Relaxed structures from a DFT study of these cases:
- HfCl4 adsorbed on a full inhibitor layer of pyridine (bound by pyridine → pyridine*; 2.5 per nm²) on bare Ru(0001)
- the reaction HfCl4 → HfCl3* + Cl* at a full inhibitor layer of pyridine (bound by pyridine → pyridine*; 2.5 per nm²) on bare Ru(0001)
- HfCl4 adsorbed on a full inhibitor layer of pyridine (bound by pyridine → pyridine*; 2.5 per nm²), less one molecule per cell, on bare Ru(0001)
- the reaction HfCl4 → HfCl3* + Cl* at a full inhibitor layer of pyridine (bound by pyridine → pyridine*; 2.5 per nm²), less one molecule per cell, on bare Ru(0001)

They can include metastable forms and reference structures, such as a clean host or a free molecule. Learned potentials proposed many of the starting structures, and made any amorphous part.

A slab (C15Cl4H15HfN3Ru100), relaxed in r2SCAN+rVV10 with the first 50 atoms held:
138
Lattice="13.485 0 0 -6.7425 11.6784 0 0 0 22.5" pbc="T T F"
Ru 0 1.557 6
Ru 2.697 1.557 6
Ru 5.394 1.557 6
Ru 8.091 1.557 6
Ru 10.788 1.557 6
Ru -1.349 3.893 6
Ru 1.348 3.893 6
Ru 4.045 3.893 6
Ru 6.742 3.893 6
Ru 9.439 3.893 6
Ru -2.697 6.229 6
Ru 0 6.229 6
Ru 2.697 6.229 6
Ru 5.394 6.229 6
Ru 8.091 6.229 6
Ru -4.046 8.564 6
Ru -1.349 8.564 6
Ru 1.348 8.564 6
Ru 4.045 8.564 6
Ru 6.742 8.564 6
Ru -5.394 10.9 6
Ru -2.697 10.9 6
Ru 0 10.9 6
Ru 2.697 10.9 6
Ru 5.394 10.9 6
Ru 1.348 0.779 8.126
Ru 4.045 0.779 8.126
Ru 6.742 0.779 8.126
Ru 9.439 0.779 8.126
Ru 12.136 0.779 8.126
Ru 0 3.114 8.126
Ru 2.697 3.114 8.126
Ru 5.394 3.114 8.126
Ru 8.091 3.114 8.126
Ru 10.788 3.114 8.126
Ru -1.349 5.45 8.126
Ru 1.348 5.45 8.126
Ru 4.045 5.45 8.126
Ru 6.742 5.45 8.126
Ru 9.439 5.45 8.126
Ru -2.697 7.786 8.126
Ru 0 7.786 8.126
Ru 2.697 7.786 8.126
Ru 5.394 7.786 8.126
Ru 8.091 7.786 8.126
Ru -4.046 10.121 8.126
Ru -1.349 10.121 8.126
Ru 1.348 10.121 8.126
Ru 4.045 10.121 8.126
Ru 6.742 10.121 8.126
Ru -0.006 1.548 10.24
Ru 2.694 1.538 10.234
Ru 5.397 1.552 10.227
Ru 10.791 1.561 10.234
Ru -1.355 3.88 10.243
Ru 1.358 3.893 10.23
Ru -2.707 6.221 10.249
Ru 0.008 6.226 10.217
Ru 2.705 6.232 10.22
Ru 8.078 6.238 10.243
Ru -4.049 8.568 10.242
Ru -1.36 8.566 10.243
Ru 1.339 8.576 10.228
Ru -2.692 10.898 10.246
Ru 2.692 10.892 10.239
Ru 8.101 1.553 10.261
Ru 4.068 3.905 10.256
Ru 6.732 3.883 10.254
Ru 9.455 3.881 10.25
Ru 5.401 6.237 10.28
Ru 6.73 8.541 10.28
Ru 4.062 8.553 10.264
Ru -5.396 10.884 10.257
Ru 0.008 10.901 10.265
Ru 5.388 10.873 10.268
Ru 1.342 0.77 12.262
Ru 4.054 0.815 12.291
Ru 6.753 0.773 12.308
Ru 9.461 0.815 12.275
Ru 12.16 0.761 12.273
Ru 0.022 3.053 12.321
Ru 2.704 3.115 12.269
Ru 5.379 3.1 12.331
Ru 8.123 3.111 12.301
Ru 1.351 5.415 12.328
Ru 4.009 5.406 12.291
Ru 9.453 5.448 12.261
Ru -1.367 5.456 12.316
Ru -2.671 7.785 12.311
Ru 0.004 7.788 12.253
Ru -1.308 10.092 12.295
Ru 1.351 10.124 12.296
Ru 6.757 10.159 12.291
Ru 10.823 3.082 12.395
Ru 6.77 5.415 12.36
Ru 2.662 7.765 12.352
Ru 8.105 7.791 12.372
Ru -4.057 10.187 12.425
Ru 4.03 10.158 12.379
Ru 5.37 7.773 12.554
Cl 5.444 1.488 14.263
C -2.618 9.436 14.309
C -1.737 3.523 14.435
C 0.764 3.68 14.392
N 0.792 5.07 14.351
C -0.459 5.682 14.389
C -3.959 7.517 14.428
C 3.079 7.451 14.439
N -2.692 8.052 14.388
C 2.265 8.62 14.422
C 2.879 9.932 14.419
C -0.421 2.898 14.484
Cl 7.749 4.375 14.471
C -1.69 4.979 14.469
C 8.331 8.282 14.488
C -5.029 9.728 14.467
H -1.606 9.841 14.494
C 4.301 10.008 14.523
N 4.498 7.542 14.573
C 5.088 8.793 14.559
C -3.731 10.305 14.55
H 1.718 3.228 14.663
Hf 5.428 5.589 14.738
H 9.46 6.482 14.74
H -0.456 6.729 14.685
H 2.652 6.536 14.84
H 1.247 8.53 14.785
H -5.876 10.33 14.793
H 2.291 10.779 14.762
H -0.331 1.885 14.864
H -2.527 5.507 14.899
H -3.563 11.306 14.927
H 10.953 3.042 15.005
H 7.526 7.829 15.045
H 4.753 10.896 14.952
H 6.04 8.84 15.066
Cl 3.899 4.209 15.888
Cl 6.51 6.464 16.708

A slab (C15Cl4H15HfN3Ru100), relaxed in r2SCAN+rVV10 with the first 50 atoms held:
138
Lattice="13.485 0 0 -6.7425 11.6784 0 0 0 22.5" pbc="T T F"
Ru 0 1.557 6
Ru 2.697 1.557 6
Ru 5.394 1.557 6
Ru 8.091 1.557 6
Ru 10.788 1.557 6
Ru -1.349 3.893 6
Ru 1.348 3.893 6
Ru 4.045 3.893 6
Ru 6.742 3.893 6
Ru 9.439 3.893 6
Ru -2.697 6.229 6
Ru 0 6.229 6
Ru 2.697 6.229 6
Ru 5.394 6.229 6
Ru 8.091 6.229 6
Ru -4.046 8.564 6
Ru -1.349 8.564 6
Ru 1.348 8.564 6
Ru 4.045 8.564 6
Ru 6.742 8.564 6
Ru -5.394 10.9 6
Ru -2.697 10.9 6
Ru 0 10.9 6
Ru 2.697 10.9 6
Ru 5.394 10.9 6
Ru 1.348 0.779 8.126
Ru 4.045 0.779 8.126
Ru 6.742 0.779 8.126
Ru 9.439 0.779 8.126
Ru 12.136 0.779 8.126
Ru 0 3.114 8.126
Ru 2.697 3.114 8.126
Ru 5.394 3.114 8.126
Ru 8.091 3.114 8.126
Ru 10.788 3.114 8.126
Ru -1.349 5.45 8.126
Ru 1.348 5.45 8.126
Ru 4.045 5.45 8.126
Ru 6.742 5.45 8.126
Ru 9.439 5.45 8.126
Ru -2.697 7.786 8.126
Ru 0 7.786 8.126
Ru 2.697 7.786 8.126
Ru 5.394 7.786 8.126
Ru 8.091 7.786 8.126
Ru -4.046 10.121 8.126
Ru -1.349 10.121 8.126
Ru 1.348 10.121 8.126
Ru 4.045 10.121 8.126
Ru 6.742 10.121 8.126
Ru 10.791 1.564 10.238
Ru -1.361 3.887 10.241
Ru 1.346 3.878 10.243
Ru 6.747 3.893 10.215
Ru 0.006 6.222 10.227
Ru 2.707 6.219 10.245
Ru 8.089 6.234 10.249
Ru -4.049 8.567 10.248
Ru -1.36 8.557 10.234
Ru 1.346 8.575 10.228
Ru 4.042 8.568 10.218
Ru -2.685 10.913 10.234
Ru 2.696 10.886 10.236
Ru 5.401 10.894 10.248
Ru 5.385 1.546 10.252
Ru 0 1.57 10.256
Ru 2.703 1.558 10.252
Ru 8.096 1.554 10.253
Ru 4.05 3.887 10.268
Ru 9.448 3.891 10.271
Ru -2.703 6.224 10.281
Ru 5.399 6.222 10.269
Ru 6.748 8.55 10.251
Ru -5.382 10.893 10.264
Ru 0.015 10.89 10.261
Ru -0.004 7.792 12.248
Ru 1.308 0.756 12.276
Ru 3.991 0.809 12.314
Ru 6.779 0.789 12.281
Ru 9.471 0.789 12.267
Ru 12.154 0.757 12.267
Ru 2.722 3.093 12.308
Ru 5.407 3.091 12.315
Ru 8.099 3.092 12.291
Ru 10.784 3.053 12.313
Ru 1.357 5.438 12.303
Ru 4.048 5.414 12.296
Ru 6.72 5.472 12.301
Ru 9.39 5.451 12.333
Ru 2.678 7.738 12.322
Ru -2.693 7.788 12.336
Ru 8.041 7.778 12.319
Ru 1.424 10.096 12.345
Ru 6.753 10.148 12.282
Ru -0.016 3.047 12.417
Ru -1.362 5.446 12.352
Ru 5.373 7.787 12.391
Ru -1.287 10.133 12.358
Ru -4.065 10.165 12.385
Ru 4.093 10.169 12.363
Cl 6.751 2.252 14.265
C -1.187 3.445 14.423
C 1.206 3.927 14.379
N 1.025 5.291 14.375
C -0.298 5.736 14.408
C 3.356 7.517 14.392
N -2.372 8.215 14.401
C -3.658 8.657 14.44
C -1.377 9.212 14.387
C 4.689 9.492 14.449
C 2.185 9.741 14.44
C -3.051 11.026 14.404
C -1.42 4.878 14.478
N 4.666 8.075 14.456
C 2.173 8.292 14.454
C -4.061 10.027 14.542
C 3.528 10.305 14.505
C -1.667 10.602 14.459
C 0.156 2.976 14.567
H 2.238 3.606 14.579
H 3.456 0.369 14.711
H 11.484 2.784 14.724
H 3.286 6.494 14.74
Hf 6.352 6.672 14.744
H -0.439 6.759 14.736
H -4.386 7.899 14.701
Cl 8.605 5.383 14.78
H 1.301 7.765 14.817
H -0.412 8.876 14.752
H 5.63 9.906 14.794
H -2.338 5.257 14.907
H -0.931 11.284 14.866
H 3.649 11.315 14.881
H 0.381 1.991 14.957
H -5.03 10.249 14.967
H 1.413 10.261 15.007
Cl 5.082 5.039 15.881
Cl 7.196 8.199 16.38

A slab (C15H15N3Ru100), relaxed in r2SCAN+rVV10 with the first 50 atoms held:
133
Lattice="13.485 0 0 -6.7425 11.6784 0 0 0 22.5" pbc="T T F"
Ru 0 1.557 6
Ru 2.697 1.557 6
Ru 5.394 1.557 6
Ru 8.091 1.557 6
Ru 10.788 1.557 6
Ru -1.349 3.893 6
Ru 1.348 3.893 6
Ru 4.045 3.893 6
Ru 6.742 3.893 6
Ru 9.439 3.893 6
Ru -2.697 6.229 6
Ru 0 6.229 6
Ru 2.697 6.229 6
Ru 5.394 6.229 6
Ru 8.091 6.229 6
Ru -4.046 8.564 6
Ru -1.349 8.564 6
Ru 1.348 8.564 6
Ru 4.045 8.564 6
Ru 6.742 8.564 6
Ru -5.394 10.9 6
Ru -2.697 10.9 6
Ru 0 10.9 6
Ru 2.697 10.9 6
Ru 5.394 10.9 6
Ru 1.348 0.779 8.126
Ru 4.045 0.779 8.126
Ru 6.742 0.779 8.126
Ru 9.439 0.779 8.126
Ru 12.136 0.779 8.126
Ru 0 3.114 8.126
Ru 2.697 3.114 8.126
Ru 5.394 3.114 8.126
Ru 8.091 3.114 8.126
Ru 10.788 3.114 8.126
Ru -1.349 5.45 8.126
Ru 1.348 5.45 8.126
Ru 4.045 5.45 8.126
Ru 6.742 5.45 8.126
Ru 9.439 5.45 8.126
Ru -2.697 7.786 8.126
Ru 0 7.786 8.126
Ru 2.697 7.786 8.126
Ru 5.394 7.786 8.126
Ru 8.091 7.786 8.126
Ru -4.046 10.121 8.126
Ru -1.349 10.121 8.126
Ru 1.348 10.121 8.126
Ru 4.045 10.121 8.126
Ru 6.742 10.121 8.126
Ru 10.781 1.561 10.234
Ru -1.362 3.885 10.239
Ru 1.343 3.886 10.243
Ru -2.701 6.224 10.245
Ru 0.008 6.23 10.224
Ru 2.707 6.228 10.25
Ru 5.392 6.217 10.25
Ru -1.352 8.558 10.23
Ru 1.349 8.573 10.245
Ru 4.053 8.561 10.232
Ru 6.747 8.559 10.241
Ru -2.691 10.909 10.238
Ru 2.689 10.889 10.248
Ru -0.005 1.57 10.258
Ru 2.701 1.555 10.256
Ru 5.389 1.552 10.258
Ru 8.085 1.559 10.253
Ru 4.047 3.893 10.268
Ru 6.741 3.891 10.258
Ru 9.442 3.888 10.258
Ru 8.085 6.225 10.253
Ru -4.05 8.57 10.256
Ru -5.391 10.895 10.272
Ru 0 10.904 10.254
Ru 5.387 10.89 10.262
Ru 1.298 0.764 12.278
Ru 4.02 0.818 12.319
Ru 6.784 0.793 12.293
Ru 9.422 0.809 12.286
Ru 12.137 0.758 12.273
Ru 2.725 3.102 12.307
Ru 5.396 3.106 12.306
Ru 8.091 3.119 12.306
Ru 10.748 3.066 12.33
Ru 1.352 5.447 12.309
Ru 4.069 5.407 12.305
Ru 6.766 5.417 12.3
Ru 9.406 5.444 12.283
Ru -1.378 5.453 12.339
Ru 8.092 7.739 12.299
Ru -2.704 7.769 12.327
Ru 0 7.788 12.265
Ru 2.672 7.773 12.331
Ru 5.435 7.757 12.326
Ru 1.343 10.149 12.302
Ru 6.733 10.158 12.295
Ru -0.024 3.058 12.407
Ru -1.303 10.136 12.376
Ru -4.089 10.166 12.405
Ru 4.033 10.16 12.376
C -1.34 3.535 14.388
C 1.078 3.857 14.372
N 0.984 5.235 14.376
C -0.306 5.763 14.401
C 3.983 7.248 14.363
N 5.21 7.888 14.4
N -2.53 8.187 14.404
C -3.816 8.659 14.415
C -1.513 9.159 14.412
C 5.192 9.269 14.38
C 2.75 9.369 14.417
C -3.139 11.013 14.399
C -1.484 4.976 14.47
C 2.73 7.93 14.474
C 4.005 10.057 14.524
C -1.762 10.558 14.475
C -0.031 2.977 14.557
H 2.086 3.475 14.583
H 4.021 6.185 14.618
H 8.904 7.905 14.63
H 6.152 9.733 14.623
C -4.176 10.038 14.554
H 3.39 0.361 14.703
H 11.284 2.918 14.662
H -0.365 6.8 14.717
H 1.848 9.915 14.703
H -0.554 8.795 14.773
H -2.387 5.41 14.884
H 1.889 7.395 14.898
H -1.019 11.217 14.911
H 0.118 1.98 14.954
H -5.138 10.3 14.973
H 4.056 11.051 14.951
